Relaxed structures: P63/mmc MoSe2(0001) on R-3m MgAl2Se4(0001)

4 cells of MoSe2(0001) on 3 of MgAl2Se4(0001), with [2-1-10] along [10-10]; the film is strained by +1.4% and +1.4% in the plane and −0.5% along its normal. The learned potential PET-MAD placed the film on the substrate, for up to three pairs of terminations. DFT then relaxed up to 6 Å on each side of the interface, with the rest of the substrate held and the rest of the film rigid, and the same atoms of each slab alone.

The strained slab of P63/mmc MoSe2(0001) alone (16 Mo and 32 Se atoms), relaxed in r2SCAN+rVV10:
48
Lattice="0 6.7102 0 -5.8112 -3.3551 0 0 0 36" pbc="T T F"
Se -4.786 -2.756 6.564
Se -1.881 -1.079 6.564
Se -4.786 0.598 6.564
Se -1.881 2.276 6.564
Mo -3.818 -1.079 8.205
Mo -0.912 0.599 8.205
Mo -3.818 2.276 8.205
Mo -0.912 3.954 8.205
Se -4.786 -2.757 9.847
Se -1.881 -1.079 9.847
Se -4.787 0.599 9.847
Se -1.881 2.276 9.847
Se -3.825 -1.083 13.094
Se -0.92 0.595 13.094
Se -3.825 2.272 13.094
Se -0.92 3.95 13.094
Mo -4.793 -2.761 14.739
Mo -1.887 -1.083 14.739
Mo -4.793 0.594 14.739
Mo -1.887 2.272 14.739
Se -3.825 -1.084 16.385
Se -0.92 0.594 16.385
Se -3.825 2.271 16.385
Se -0.92 3.949 16.385
Se -4.794 -2.763 19.629
Se -1.888 -1.085 19.629
Se -4.794 0.592 19.629
Se -1.888 2.27 19.629
Mo -3.827 -1.085 21.273
Mo -0.921 0.592 21.273
Mo -3.827 2.27 21.273
Mo -0.921 3.947 21.273
Se -4.794 -2.763 22.918
Se -1.888 -1.085 22.918
Se -4.794 0.592 22.918
Se -1.888 2.27 22.918
Se -3.828 -1.081 26.175
Se -0.922 0.597 26.175
Se -3.828 2.274 26.175
Se -0.922 3.952 26.175
Mo -4.795 -2.759 27.809
Mo -1.889 -1.081 27.809
Mo -4.795 0.596 27.809
Mo -1.889 2.274 27.809
Se -3.826 -1.081 29.45
Se -0.92 0.596 29.45
Se -3.826 2.274 29.45
Se -0.92 3.951 29.45
